Relaxed structures from a DFT study of As on Si's site at the coherent twin boundary on (111) in Si (Fd-3m)

They can include metastable forms and reference structures, such as a clean host or a free molecule. Learned potentials proposed many of the starting structures, and made any amorphous part.

A guest at one site (AsSi287, charge +1), relaxed in r2SCAN:
288
Lattice="11.5496 -6.6682 0 0 13.3363 0 0 0 37.7546" pbc="T T T"
Si 9.621 -3.333 2.334
Si 3.85 -0.021 2.337
Si 7.704 -0.003 2.332
Si 11.546 0.002 2.334
Si 1.907 3.344 2.337
Si 5.792 3.344 2.337
Si 9.628 3.335 2.334
Si 3.85 6.673 2.332
Si 7.703 6.67 2.334
Si 11.545 6.665 2.332
Si 1.924 9.998 2.334
Si 5.775 9.998 2.334
Si 11.542 -4.451 3.119
Si 7.7 -4.446 3.124
Si 5.783 -1.115 3.119
Si 9.626 -1.113 3.124
Si 3.85 2.222 3.06
Si 7.707 2.218 3.119
Si 1.925 5.565 3.119
Si 5.774 5.565 3.119
Si 9.623 5.556 3.124
Si 0 8.891 3.124
Si 3.85 8.892 3.124
Si 1.917 12.221 3.119
Si 7.699 -4.446 5.48
Si 11.538 -4.432 5.473
Si 5.768 -1.129 5.473
Si 9.621 -1.11 5.48
As 3.849 2.222 5.484
Si 7.711 2.236 5.473
Si 1.907 5.56 5.473
Si 5.792 5.56 5.473
Si 9.627 5.558 5.48
Si 0 8.89 5.48
Si 3.85 8.886 5.479
Si 1.931 12.208 5.473
Si 7.702 -2.223 6.276
Si 11.542 -2.219 6.279
Si 1.872 1.08 6.295
Si 5.828 1.08 6.295
Si 9.626 1.109 6.277
Si 7.706 4.449 6.279
Si 11.547 4.445 6.276
Si 3.85 4.507 6.295
Si 1.926 7.781 6.277
Si 5.773 7.781 6.277
Si 9.623 7.777 6.277
Si 3.85 11.105 6.279
Si 9.623 -5.555 8.63
Si 7.697 -2.225 8.63
Si 11.544 -2.22 8.632
Si 1.93 1.115 8.648
Si 5.768 1.115 8.648
Si 9.624 1.113 8.63
Si 3.849 4.438 8.648
Si 7.704 4.448 8.632
Si 1.922 7.778 8.63
Si 5.776 7.778 8.63
Si 0.001 11.112 8.63
Si 3.849 11.107 8.632
Si 9.622 -3.334 9.422
Si 3.849 -0.009 9.426
Si 7.703 -0.003 9.417
Si 11.548 0.001 9.422
Si 1.917 3.338 9.426
Si 5.782 3.339 9.426
Si 9.626 3.334 9.422
Si 3.849 6.672 9.417
Si 7.701 6.669 9.422
Si 11.545 6.666 9.417
Si 1.924 10 9.422
Si 5.775 10 9.422
Si 9.624 -3.334 11.797
Si 0.001 0 11.795
Si 3.849 -0.001 11.802
Si 7.698 0 11.795
Si 1.924 3.334 11.802
Si 5.775 3.334 11.802
Si 9.625 3.334 11.797
Si -0.001 6.668 11.797
Si 3.849 6.666 11.795
Si 7.7 6.668 11.797
Si 1.925 10.001 11.797
Si 5.774 10.001 11.797
Si 9.625 -5.557 12.584
Si 7.698 -2.223 12.584
Si 11.547 -2.222 12.586
Si 1.924 1.111 12.586
Si 5.775 1.111 12.586
Si 9.623 1.111 12.584
Si 3.849 4.445 12.586
Si 7.701 4.446 12.585
Si 1.924 7.778 12.584
Si 5.774 7.778 12.584
Si 0 11.114 12.584
Si 3.849 11.111 12.586
Si 9.625 -5.557 14.939
Si 3.85 -2.223 14.941
Si 7.699 -2.222 14.939
Si 1.924 1.111 14.942
Si 5.775 1.111 14.942
Si 9.624 1.111 14.939
Si 0 4.445 14.941
Si 3.85 4.445 14.942
Si 7.7 4.445 14.941
Si 1.925 7.779 14.939
Si 5.774 7.779 14.939
Si 0 11.114 14.939
Si 7.699 -4.446 15.722
Si 1.925 -1.112 15.724
Si 5.774 -1.112 15.724
Si 9.624 -1.112 15.724
Si -0.001 2.223 15.724
Si 3.849 2.222 15.724
Si 7.7 2.223 15.724
Si 1.924 5.557 15.724
Si 5.775 5.557 15.724
Si 9.625 5.557 15.724
Si 0 8.891 15.722
Si 3.849 8.89 15.724
Si 7.7 -4.446 18.08
Si 1.925 -1.112 18.081
Si 5.775 -1.112 18.081
Si 9.624 -1.112 18.081
Si 0 2.222 18.081
Si 3.85 2.222 18.081
Si 7.7 2.222 18.081
Si 1.925 5.557 18.081
Si 5.775 5.557 18.081
Si 9.625 5.557 18.081
Si 0 8.891 18.08
Si 3.85 8.891 18.081
Si 5.775 -3.335 18.864
Si 9.624 -3.334 18.864
Si 0 0 18.865
Si 3.85 0 18.865
Si 7.699 0 18.865
Si 1.925 3.334 18.865
Si 5.775 3.334 18.865
Si 9.625 3.334 18.864
Si 0 6.668 18.864
Si 3.85 6.668 18.865
Si 7.7 6.668 18.864
Si 1.925 10.002 18.864
Si 5.775 -3.334 21.222
Si 9.625 -3.334 21.222
Si 0 0 21.222
Si 3.85 0 21.222
Si 7.7 0 21.222
Si 1.925 3.334 21.222
Si 5.775 3.334 21.222
Si 9.625 3.334 21.222
Si 0 6.668 21.222
Si 3.85 6.668 21.222
Si 7.7 6.668 21.222
Si 1.925 10.002 21.222
Si 9.624 -5.557 22.006
Si 3.85 -2.223 22.006
Si 7.7 -2.223 22.006
Si 1.925 1.111 22.006
Si 5.775 1.111 22.006
Si 9.624 1.111 22.006
Si 0 4.445 22.006
Si 3.85 4.445 22.006
Si 7.7 4.445 22.006
Si 1.925 7.779 22.006
Si 5.775 7.779 22.006
Si 0 11.113 22.006
Si 9.625 -5.557 24.363
Si 3.85 -2.223 24.363
Si 7.7 -2.223 24.363
Si 1.925 1.111 24.363
Si 5.775 1.111 24.363
Si 9.625 1.111 24.363
Si 0 4.445 24.363
Si 3.85 4.445 24.363
Si 7.7 4.445 24.363
Si 1.925 7.779 24.363
Si 5.775 7.779 24.363
Si 0 11.113 24.363
Si 7.7 -4.446 25.146
Si 1.925 -1.112 25.146
Si 5.775 -1.112 25.146
Si 9.625 -1.112 25.146
Si 0 2.222 25.146
Si 3.85 2.222 25.146
Si 7.7 2.222 25.146
Si 1.925 5.556 25.146
Si 5.775 5.556 25.146
Si 9.625 5.556 25.146
Si 0 8.89 25.146
Si 3.85 8.89 25.146
Si 7.7 -4.446 27.502
Si 1.925 -1.112 27.502
Si 5.775 -1.112 27.502
Si 9.625 -1.112 27.501
Si 0 2.222 27.502
Si 3.85 2.222 27.501
Si 7.7 2.222 27.502
Si 1.925 5.557 27.502
Si 5.775 5.557 27.501
Si 9.625 5.557 27.501
Si 0 8.891 27.502
Si 3.85 8.891 27.501
Si 5.775 -3.334 28.288
Si 9.625 -3.334 28.288
Si 0 0 28.289
Si 3.85 0 28.288
Si 7.7 0 28.289
Si 1.925 3.334 28.288
Si 5.775 3.334 28.288
Si 9.625 3.334 28.288
Si 0 6.668 28.288
Si 3.85 6.668 28.289
Si 7.7 6.668 28.288
Si 1.925 10.002 28.288
Si 5.775 -3.334 30.664
Si 9.625 -3.335 30.664
Si 0 -0.001 30.665
Si 3.85 0 30.664
Si 7.7 -0.001 30.665
Si 1.925 3.334 30.664
Si 5.775 3.334 30.664
Si 9.625 3.334 30.664
Si 0 6.668 30.664
Si 3.85 6.668 30.665
Si 7.7 6.668 30.664
Si 1.925 10.002 30.664
Si 7.7 -4.446 31.451
Si 1.925 -1.112 31.451
Si 5.775 -1.112 31.451
Si 9.626 -1.112 31.452
Si 0 2.222 31.451
Si 3.85 2.222 31.451
Si 7.7 2.222 31.451
Si 1.925 5.556 31.451
Si 5.775 5.556 31.451
Si 9.624 5.556 31.452
Si 0 8.891 31.451
Si 3.85 8.891 31.452
Si 7.7 -4.446 33.806
Si 1.925 -1.112 33.807
Si 5.775 -1.112 33.806
Si 9.625 -1.112 33.808
Si 0 2.222 33.806
Si 3.85 2.222 33.806
Si 7.7 2.222 33.806
Si 1.925 5.557 33.806
Si 5.775 5.557 33.806
Si 9.624 5.556 33.808
Si 0 8.89 33.806
Si 3.85 8.891 33.807
Si 9.624 -5.557 34.589
Si 3.85 -2.221 34.591
Si 7.7 -2.223 34.589
Si 1.925 1.111 34.589
Si 5.775 1.111 34.589
Si 9.625 1.111 34.589
Si 0.002 4.444 34.591
Si 3.85 4.445 34.589
Si 7.698 4.444 34.591
Si 1.925 7.78 34.589
Si 5.775 7.78 34.589
Si 0 11.113 34.589
Si 9.624 -5.557 36.946
Si 3.85 -2.224 36.95
Si 7.7 -2.224 36.946
Si 1.923 1.11 36.946
Si 5.777 1.11 36.946
Si 9.625 1.111 36.946
Si -0.001 4.445 36.95
Si 3.85 4.447 36.946
Si 7.7 4.445 36.95
Si 1.924 7.78 36.946
Si 5.775 7.78 36.946
Si -0.001 11.112 36.946
Si 5.776 -3.334 37.732
Si 9.624 -3.335 37.732
Si 3.85 0.003 37.729
Si 7.701 -0.002 37.73
Si 1.928 3.332 37.729
Si 5.772 3.332 37.729
Si 9.625 3.333 37.732
Si 0.001 6.668 37.732
Si 3.85 6.67 37.73
Si 7.699 6.668 37.732
Si 11.548 6.667 37.73
Si 1.924 10.002 37.732

A guest at one site (AsSi287, charge +1), relaxed in r2SCAN:
288
Lattice="11.5496 -6.6682 0 0 13.3363 0 0 0 37.7546" pbc="T T T"
Si 9.623 -3.332 2.335
Si 3.85 -0.061 2.317
Si 7.707 -0.004 2.332
Si 11.547 0 2.335
Si 9.626 3.336 2.335
Si 1.872 3.365 2.317
Si 5.828 3.364 2.317
Si 3.85 6.676 2.332
Si 7.702 6.668 2.335
Si 11.543 6.664 2.332
Si 1.926 10 2.335
Si 5.773 10 2.335
Si 11.538 -4.459 3.139
Si 7.7 -4.445 3.132
Si 5.793 -1.115 3.139
Si 9.628 -1.113 3.133
As 3.85 2.223 3.129
Si 7.712 2.209 3.139
Si 1.931 5.574 3.139
Si 5.769 5.574 3.139
Si 9.622 5.555 3.133
Si 0 8.891 3.132
Si 3.85 8.894 3.133
Si 1.907 12.222 3.139
Si 7.699 -4.446 5.488
Si 11.542 -4.441 5.493
Si 5.774 -1.12 5.493
Si 9.623 -1.111 5.488
Si 7.707 2.227 5.493
Si 1.917 5.56 5.493
Si 5.782 5.56 5.493
Si 9.626 5.557 5.488
Si 0 8.891 5.488
Si 3.85 8.889 5.488
Si 1.925 12.216 5.493
Si 3.85 2.222 5.553
Si 7.703 -2.225 6.278
Si 11.545 -2.221 6.28
Si 1.907 1.101 6.275
Si 5.793 1.101 6.275
Si 9.628 1.109 6.278
Si 7.704 4.448 6.28
Si 11.546 4.443 6.278
Si 3.85 4.466 6.275
Si 1.924 7.783 6.278
Si 5.775 7.783 6.278
Si 9.621 7.778 6.278
Si 3.85 11.108 6.28
Si 9.624 -5.556 8.632
Si 7.699 -2.224 8.632
Si 11.547 -2.222 8.633
Si 1.928 1.113 8.635
Si 5.771 1.113 8.635
Si 9.624 1.112 8.632
Si 3.849 4.441 8.635
Si 7.701 4.446 8.633
Si 1.924 7.779 8.632
Si 5.775 7.779 8.632
Si 0 11.112 8.632
Si 3.849 11.111 8.634
Si 5.775 -3.335 9.421
Si 9.624 -3.334 9.421
Si -0.001 -0.001 9.417
Si 3.85 -0.003 9.421
Si 7.7 -0.001 9.417
Si 1.923 3.335 9.421
Si 5.777 3.335 9.421
Si 9.625 3.334 9.421
Si -0.001 6.668 9.421
Si 3.85 6.668 9.417
Si 7.7 6.668 9.421
Si 1.924 10.001 9.421
Si 5.774 -3.335 11.796
Si 9.624 -3.334 11.797
Si 0.001 0 11.794
Si 3.85 0 11.797
Si 7.698 0 11.795
Si 1.925 3.334 11.797
Si 5.774 3.334 11.797
Si 9.625 3.334 11.796
Si -0.001 6.668 11.796
Si 3.85 6.666 11.795
Si 7.7 6.668 11.796
Si 1.925 10.001 11.796
Si 9.625 -5.557 12.583
Si 3.849 -2.224 12.583
Si 7.699 -2.223 12.583
Si 1.925 1.111 12.583
Si 5.774 1.111 12.583
Si 9.624 1.111 12.583
Si -0.001 4.445 12.583
Si 3.849 4.445 12.584
Si 7.7 4.445 12.583
Si 1.925 7.778 12.583
Si 5.774 7.778 12.583
Si 0 11.114 12.583
Si 9.625 -5.557 14.938
Si 3.85 -2.223 14.939
Si 7.7 -2.223 14.938
Si 1.925 1.111 14.939
Si 5.775 1.111 14.939
Si 9.624 1.111 14.938
Si 0 4.445 14.939
Si 3.85 4.445 14.939
Si 7.7 4.445 14.939
Si 1.925 7.779 14.938
Si 5.774 7.779 14.938
Si 0 11.114 14.938
Si 7.7 -4.446 15.721
Si 1.925 -1.112 15.722
Si 5.775 -1.112 15.722
Si 9.624 -1.112 15.722
Si 0 2.222 15.722
Si 3.85 2.222 15.722
Si 7.7 2.222 15.722
Si 1.925 5.556 15.722
Si 5.775 5.556 15.722
Si 9.624 5.556 15.722
Si 0 8.89 15.721
Si 3.85 8.89 15.722
Si 7.7 -4.446 18.078
Si 1.925 -1.112 18.079
Si 5.775 -1.112 18.079
Si 9.625 -1.112 18.079
Si 0 2.222 18.079
Si 3.85 2.222 18.079
Si 7.7 2.222 18.079
Si 1.925 5.557 18.079
Si 5.775 5.557 18.079
Si 9.625 5.557 18.079
Si 0 8.891 18.078
Si 3.85 8.891 18.079
Si 5.775 -3.335 18.863
Si 9.624 -3.334 18.863
Si 0 0 18.863
Si 3.85 0 18.863
Si 7.7 0 18.863
Si 1.925 3.334 18.863
Si 5.775 3.334 18.863
Si 9.625 3.334 18.863
Si 0 6.668 18.863
Si 3.85 6.668 18.863
Si 7.7 6.668 18.863
Si 1.925 10.002 18.863
Si 5.775 -3.334 21.22
Si 9.625 -3.334 21.22
Si 0 0 21.22
Si 3.85 0 21.22
Si 7.7 0 21.22
Si 1.925 3.334 21.22
Si 5.775 3.334 21.22
Si 9.625 3.334 21.22
Si 0 6.668 21.22
Si 3.85 6.668 21.22
Si 7.7 6.668 21.22
Si 1.925 10.002 21.22
Si 9.625 -5.557 22.004
Si 3.85 -2.223 22.004
Si 7.7 -2.223 22.004
Si 1.925 1.111 22.004
Si 5.775 1.111 22.004
Si 9.625 1.111 22.004
Si 0 4.445 22.004
Si 3.85 4.445 22.004
Si 7.7 4.445 22.004
Si 1.925 7.779 22.004
Si 5.775 7.779 22.004
Si 0 11.113 22.004
Si 9.625 -5.557 24.361
Si 3.85 -2.223 24.361
Si 7.7 -2.223 24.361
Si 1.925 1.111 24.361
Si 5.775 1.111 24.361
Si 9.625 1.111 24.361
Si 0 4.445 24.361
Si 3.85 4.445 24.361
Si 7.7 4.445 24.361
Si 1.925 7.78 24.361
Si 5.775 7.78 24.361
Si 0 11.114 24.361
Si 7.7 -4.446 25.145
Si 1.925 -1.111 25.145
Si 5.775 -1.111 25.145
Si 9.625 -1.111 25.144
Si 0 2.223 25.145
Si 3.85 2.223 25.144
Si 7.7 2.222 25.145
Si 1.925 5.557 25.145
Si 5.775 5.557 25.145
Si 9.625 5.557 25.144
Si 0 8.891 25.144
Si 3.85 8.891 25.144
Si 7.7 -4.445 27.5
Si 1.925 -1.111 27.5
Si 5.775 -1.111 27.5
Si 9.625 -1.111 27.5
Si 0 2.223 27.5
Si 3.85 2.223 27.5
Si 7.7 2.223 27.5
Si 1.925 5.557 27.5
Si 5.775 5.557 27.5
Si 9.625 5.557 27.5
Si 0 8.891 27.5
Si 3.85 8.891 27.5
Si 5.775 -3.334 28.287
Si 9.625 -3.334 28.287
Si 0 0 28.288
Si 3.85 0 28.287
Si 7.7 0 28.288
Si 1.925 3.334 28.287
Si 5.775 3.334 28.287
Si 9.625 3.334 28.287
Si 0 6.668 28.287
Si 3.85 6.669 28.288
Si 7.7 6.668 28.287
Si 1.925 10.002 28.287
Si 5.775 -3.334 30.663
Si 9.625 -3.334 30.663
Si -0.001 0 30.664
Si 3.85 0 30.663
Si 7.701 0 30.664
Si 1.925 3.334 30.662
Si 5.775 3.334 30.662
Si 9.625 3.334 30.663
Si 0 6.668 30.663
Si 3.85 6.669 30.664
Si 7.7 6.668 30.663
Si 1.925 10.002 30.663
Si 7.7 -4.445 31.45
Si 1.925 -1.111 31.45
Si 5.775 -1.111 31.45
Si 0 2.223 31.45
Si 3.85 2.223 31.448
Si 7.7 2.223 31.45
Si 1.925 5.557 31.45
Si 5.775 5.557 31.45
Si 0 8.891 31.449
Si 9.626 -1.112 31.451
Si 9.624 5.556 31.451
Si 3.85 8.892 31.451
Si 7.7 -4.445 33.804
Si 11.548 -4.446 33.805
Si 5.776 -1.113 33.805
Si 9.626 -1.112 33.807
Si 3.85 2.223 33.803
Si 7.701 2.223 33.805
Si 1.924 5.558 33.805
Si 5.775 5.558 33.805
Si 9.623 5.556 33.807
Si 0 8.891 33.804
Si 3.85 8.892 33.807
Si 1.924 12.224 33.805
Si 9.624 -5.557 34.589
Si 3.85 -2.22 34.591
Si 7.701 -2.223 34.589
Si 1.925 1.111 34.584
Si 5.775 1.111 34.584
Si 9.626 1.111 34.589
Si 0.002 4.444 34.591
Si 3.85 4.446 34.584
Si 7.697 4.444 34.591
Si 1.925 7.781 34.589
Si 5.775 7.781 34.589
Si -0.001 11.113 34.589
Si 7.701 -2.225 36.945
Si 11.545 -2.22 36.95
Si 1.917 1.107 36.941
Si 5.783 1.107 36.941
Si 9.626 1.111 36.945
Si 11.548 4.444 36.945
Si 3.85 4.455 36.941
Si 1.924 7.781 36.945
Si 5.775 7.781 36.945
Si 9.623 7.779 36.945
Si 3.85 11.109 36.95
Si 7.704 4.448 36.95
Si 5.777 -3.333 37.734
Si 9.624 -3.336 37.734
Si 3.85 0.007 37.717
Si 7.705 -0.003 37.732
Si 1.931 3.331 37.717
Si 5.769 3.331 37.717
Si 9.625 3.332 37.734
Si 0.002 6.67 37.734
Si 3.85 6.674 37.732
Si 7.698 6.67 37.734
Si 11.544 6.665 37.732
Si 1.923 10.003 37.734

A guest at one site (AsSi287, charge +1), relaxed in r2SCAN:
288
Lattice="11.5496 -6.6682 0 0 13.3363 0 0 0 37.7546" pbc="T T T"
Si 5.773 -3.333 2.345
Si 7.7 0 2.345
Si 5.777 3.335 2.345
Si 0 6.666 2.345
Si 3.85 6.668 2.345
Si 9.617 -3.33 2.35
Si 0 0 2.409
Si 3.857 0.005 2.35
Si 1.933 3.338 2.35
Si 9.625 3.325 2.35
Si 7.693 6.673 2.35
Si 1.925 9.994 2.35
Si 7.696 -4.443 3.138
Si 1.943 -1.121 3.133
Si 5.779 -1.113 3.136
Si 9.625 -1.107 3.136
Si 0 2.243 3.133
Si 3.854 2.225 3.138
Si 7.697 2.22 3.136
Si 9.607 5.547 3.133
Si 1.926 5.561 3.136
Si 5.771 5.555 3.136
Si 0 8.886 3.138
Si 3.853 8.889 3.136
Si 7.698 -4.444 5.494
Si 1.922 -1.11 5.495
Si 5.775 -1.111 5.492
Si 9.624 -1.112 5.492
Si 0 2.219 5.495
Si 3.852 2.224 5.494
Si 7.7 2.222 5.492
Si 1.926 5.557 5.492
Si 5.775 5.558 5.492
Si 9.628 5.559 5.495
Si 0 8.889 5.494
Si 3.849 8.89 5.492
Si 9.623 -5.556 6.277
Si 3.851 -2.223 6.274
Si 7.7 -2.222 6.277
Si 1.927 1.113 6.277
Si 5.776 1.111 6.277
Si 9.625 1.111 6.277
Si 0 4.446 6.274
Si 3.851 4.446 6.277
Si 7.699 4.445 6.274
Si 1.926 7.779 6.277
Si 5.774 7.779 6.277
Si 0 11.111 6.277
Si 9.625 -5.557 8.632
Si 3.848 -2.222 8.63
Si 7.699 -2.223 8.632
Si 1.925 1.111 8.632
Si 5.775 1.111 8.632
Si 9.624 1.111 8.632
Si 0 4.443 8.63
Si 3.85 4.445 8.632
Si 7.701 4.446 8.63
Si 1.925 7.779 8.632
Si 5.774 7.779 8.632
Si 0 11.113 8.632
Si 5.774 -3.334 9.417
Si 9.624 -3.334 9.418
Si 0 0 9.419
Si 3.85 0 9.418
Si 7.7 0 9.419
Si 1.925 3.334 9.418
Si 5.776 3.334 9.417
Si 9.625 3.334 9.418
Si 0 6.667 9.417
Si 3.85 6.668 9.419
Si 7.699 6.668 9.418
Si 1.925 10.002 9.418
Si 5.774 -3.334 11.794
Si 9.625 -3.334 11.794
Si 0 0 11.795
Si 3.85 0 11.794
Si 7.7 0 11.795
Si 1.925 3.334 11.794
Si 5.775 3.334 11.794
Si 9.625 3.334 11.794
Si 0 6.667 11.794
Si 3.85 6.668 11.795
Si 7.7 6.668 11.794
Si 1.925 10.002 11.794
Si 9.624 -5.557 12.582
Si 3.85 -2.223 12.582
Si 7.699 -2.223 12.581
Si 1.925 1.111 12.581
Si 5.775 1.111 12.581
Si 9.625 1.111 12.581
Si 0 4.445 12.582
Si 3.85 4.445 12.581
Si 7.7 4.445 12.582
Si 1.925 7.779 12.581
Si 5.775 7.78 12.581
Si 0 11.113 12.581
Si 9.625 -5.557 14.937
Si 3.85 -2.223 14.937
Si 7.7 -2.223 14.937
Si 1.925 1.111 14.937
Si 5.775 1.111 14.937
Si 9.625 1.111 14.937
Si 0 4.445 14.937
Si 3.85 4.445 14.937
Si 7.7 4.445 14.937
Si 1.925 7.78 14.937
Si 5.775 7.78 14.937
Si 0 11.114 14.937
Si 7.7 -4.446 15.72
Si 1.925 -1.111 15.72
Si 5.775 -1.111 15.72
Si 9.625 -1.111 15.72
Si 0 2.223 15.72
Si 3.85 2.223 15.72
Si 7.7 2.223 15.72
Si 1.925 5.557 15.72
Si 5.775 5.557 15.72
Si 9.625 5.557 15.72
Si 0 8.891 15.72
Si 3.85 8.891 15.72
Si 7.7 -4.445 18.077
Si 1.925 -1.111 18.077
Si 5.775 -1.111 18.077
Si 9.625 -1.111 18.077
Si 0 2.223 18.077
Si 3.85 2.223 18.077
Si 7.7 2.223 18.077
Si 1.925 5.557 18.077
Si 5.775 5.557 18.077
Si 9.625 5.557 18.077
Si 0 8.891 18.077
Si 3.85 8.891 18.077
Si 5.775 -3.334 18.861
Si 9.625 -3.334 18.861
Si 0 0 18.861
Si 3.85 0 18.861
Si 7.7 0 18.861
Si 1.925 3.334 18.861
Si 5.775 3.334 18.861
Si 9.625 3.334 18.861
Si 0 6.668 18.861
Si 3.85 6.668 18.861
Si 7.7 6.668 18.861
Si 1.925 10.002 18.861
Si 5.775 -3.334 21.218
Si 9.625 -3.334 21.218
Si 0 0 21.218
Si 3.85 0 21.218
Si 7.7 0 21.218
Si 1.925 3.334 21.218
Si 5.775 3.334 21.218
Si 9.625 3.334 21.218
Si 0 6.669 21.218
Si 3.85 6.669 21.218
Si 7.7 6.668 21.218
Si 1.925 10.003 21.218
Si 9.625 -5.557 22.002
Si 3.85 -2.222 22.002
Si 7.7 -2.222 22.002
Si 1.925 1.112 22.002
Si 5.775 1.112 22.002
Si 9.625 1.112 22.002
Si 0 4.446 22.002
Si 3.85 4.446 22.002
Si 7.7 4.446 22.002
Si 1.925 7.78 22.002
Si 5.775 7.78 22.002
Si 0 11.114 22.002
Si 9.625 -5.556 24.359
Si 3.85 -2.222 24.359
Si 7.7 -2.222 24.36
Si 1.925 1.112 24.359
Si 5.775 1.112 24.36
Si 9.625 1.112 24.36
Si 0 4.446 24.359
Si 3.85 4.446 24.36
Si 7.7 4.446 24.359
Si 1.926 7.78 24.36
Si 5.775 7.78 24.36
Si 0 11.114 24.359
Si 7.7 -4.445 25.142
Si 1.925 -1.111 25.142
Si 5.775 -1.111 25.143
Si 9.625 -1.111 25.143
Si 0 2.223 25.142
Si 3.85 2.223 25.142
Si 7.7 2.223 25.143
Si 1.925 5.557 25.143
Si 5.775 5.557 25.143
Si 9.625 5.557 25.142
Si 0 8.891 25.142
Si 3.85 8.891 25.143
Si 7.701 -4.445 27.498
Si 1.926 -1.111 27.498
Si 5.776 -1.111 27.498
Si 9.626 -1.11 27.499
Si 0.001 2.224 27.498
Si 3.85 2.223 27.498
Si 7.7 2.224 27.498
Si 1.925 5.558 27.498
Si 5.775 5.557 27.498
Si 9.625 5.557 27.498
Si 0.001 8.892 27.498
Si 3.851 8.892 27.498
Si 5.776 -3.334 28.286
Si 9.625 -3.333 28.285
Si 0 0.001 28.284
Si 3.851 0.001 28.285
Si 7.7 0.001 28.285
Si 1.925 3.335 28.285
Si 5.774 3.334 28.286
Si 9.625 3.335 28.285
Si 0 6.67 28.286
Si 3.85 6.669 28.285
Si 7.7 6.669 28.285
Si 1.925 10.003 28.285
Si 5.776 -3.334 30.663
Si 9.625 -3.332 30.661
Si 0 0.001 30.66
Si 3.852 0 30.661
Si 7.7 0.001 30.66
Si 1.926 3.336 30.661
Si 5.774 3.334 30.663
Si 9.624 3.334 30.661
Si 0 6.67 30.663
Si 3.85 6.669 30.661
Si 7.699 6.668 30.661
Si 1.926 10.002 30.661
Si 1.926 -1.111 31.444
Si 5.777 -1.111 31.449
Si 9.625 -1.109 31.449
Si 0.001 2.224 31.444
Si 7.699 2.223 31.449
Si 1.926 5.559 31.449
Si 5.774 5.557 31.449
Si 9.625 5.557 31.444
Si 3.852 8.891 31.449
Si 7.703 -4.446 31.45
Si 3.848 2.222 31.45
Si 0.001 8.894 31.45
Si 7.696 -4.443 33.807
Si 1.933 -1.116 33.799
Si 5.777 -1.111 33.803
Si 9.624 -1.109 33.803
Si 0 2.232 33.799
Si 3.854 2.226 33.808
Si 7.699 2.222 33.803
Si 1.926 5.559 33.803
Si 5.773 5.557 33.803
Si 9.617 5.553 33.799
Si 0 8.887 33.807
Si 3.851 8.89 33.803
Si 9.631 -5.56 34.574
Si 3.855 -2.225 34.589
Si 7.702 -2.221 34.591
Si 1.919 1.108 34.574
Si 5.776 1.11 34.591
Si 9.623 1.113 34.592
Si 3.849 4.448 34.592
Si 7.695 4.443 34.589
Si 0 4.452 34.589
Si 1.928 7.781 34.591
Si 5.775 7.778 34.591
Si 0 11.121 34.574
Si 9.572 -5.526 36.929
Si 3.857 -2.226 36.944
Si 7.697 -2.223 36.947
Si 1.978 1.142 36.929
Si 5.776 1.114 36.947
Si 9.626 1.109 36.947
Si 3.853 4.446 36.947
Si 7.693 4.442 36.944
Si 0 4.454 36.944
Si 1.924 7.778 36.947
Si 5.774 7.782 36.947
Si 0 11.053 36.929
Si 5.778 -3.336 37.744
As 0 0 37.74
Si 7.7 0 37.744
Si 5.772 3.333 37.744
Si 0 6.672 37.744
Si 3.85 6.669 37.744
Si 9.631 -3.317 37.751
Si 3.862 -0.013 37.751
Si 9.607 3.331 37.751
Si 1.919 3.351 37.751
Si 7.688 6.655 37.751
Si 1.943 9.999 37.751
